Relaxed crystal structures

Ag2Au (Immm), relaxed in r2SCAN:
{"group": "Immm", "cell": {"a": 2.883, "b": 4.149, "c": 8.702}, "sites": [["Ag", "4i", 0, 0, 0.3332], ["Au", "2a", 0, 0, 0]]}

Cu2Au (Cmmm), relaxed in r2SCAN:
{"group": "Cmmm", "cell": {"a": 3.826, "b": 11.522, "c": 3.69}, "sites": [["Cu", "2a", 0, 0, 0], ["Au", "4i", 0, 0.3396, 0], ["Cu", "2c", 0.5, 0, 0.5], ["Cu", "4j", 0, 0.1607, 0.5]]}

AuZn2 (Pnma), relaxed in r2SCAN:
{"group": "Pnma", "cell": {"a": 5.23, "b": 4.254, "c": 8.344}, "sites": [["Au", "4c", 0.2169, 0.25, 0.1537], ["Zn", "4c", 0.1085, 0.25, 0.8273], ["Zn", "4c", 0.1779, 0.25, 0.4771]]}

AuZn2 (I4/mmm), relaxed in r2SCAN:
{"group": "I4/mmm", "cell": {"a": 3.339, "c": 8.217}, "sites": [["Au", "2a", 0, 0, 0], ["Zn", "4e", 0, 0, 0.3313]]}

AuBe2 (P63/mmc), relaxed in r2SCAN:
{"group": "P6_3/mmc", "cell": {"a": 4.572, "c": 7.252}, "sites": [["Au", "4f", "1/3", "2/3", 0.0558], ["Be", "2a", 0, 0, 0], ["Be", "6h", 0.8371, 0.6742, 0.25]]}

AuHg2 (I4/mcm), relaxed in r2SCAN:
{"group": "I4/mcm", "cell": {"a": 7.042, "c": 5.439}, "sites": [["Au", "4a", 0, 0, 0.25], ["Hg", "8h", 0.1521, 0.6521, 0]]}

AuZn2 (P-62m), relaxed in r2SCAN:
{"group": "P-62m", "cell": {"a": 7.359, "c": 3.004}, "sites": [["Au", "2c", "1/3", "2/3", 0], ["Au", "1b", 0, 0, 0.5], ["Zn", "3f", 0.2944, 0, 0], ["Zn", "3g", 0.6299, 0, 0.5]]}
